Relaxed crystal structures

Co2Ir3 (R-3m), relaxed in r2SCAN:
{"group": "R-3m", "cell": {"a": 2.668, "c": 31.848}, "sites": [["Co", "6c", 0, 0, 0.3991], ["Ir", "3a", 0, 0, 0], ["Ir", "6c", 0, 0, 0.2027]]}

CoIr8 (I4/mmm), relaxed in r2SCAN:
{"group": "I4/mmm", "cell": {"a": 8.096, "c": 3.819}, "sites": [["Co", "2a", 0, 0, 0], ["Ir", "8h", 0.3339, 0.3339, 0], ["Ir", "8i", 0.3319, 0, 0]]}

CoIr5 (Cmmm), relaxed in r2SCAN:
{"group": "Cmmm", "cell": {"a": 3.813, "b": 11.408, "c": 3.798}, "sites": [["Co", "2a", 0, 0, 0], ["Ir", "2c", 0.5, 0, 0.5], ["Ir", "4i", 0, 0.3322, 0], ["Ir", "4j", 0, 0.1639, 0.5]]}

CoIr2 (Immm), relaxed in r2SCAN:
{"group": "Immm", "cell": {"a": 2.68, "b": 3.721, "c": 7.92}, "sites": [["Co", "2a", 0, 0, 0], ["Ir", "4i", 0, 0, 0.3352]]}

Co4Ir5 (Immm), relaxed in r2SCAN:
{"group": "Immm", "cell": {"a": 2.665, "b": 7.925, "c": 10.971}, "sites": [["Co", "8l", 0, 0.3357, 0.334], ["Ir", "2a", 0, 0, 0], ["Ir", "4g", 0, 0.3286, 0], ["Ir", "4i", 0, 0, 0.3275]]}

Co5Ir4 (I4/mmm), relaxed in r2SCAN:
{"group": "I4/mmm", "cell": {"a": 7.821, "c": 3.67}, "sites": [["Co", "2a", 0, 0, 0], ["Co", "8i", 0.3422, 0, 0], ["Ir", "8h", 0.3339, 0.3339, 0]]}
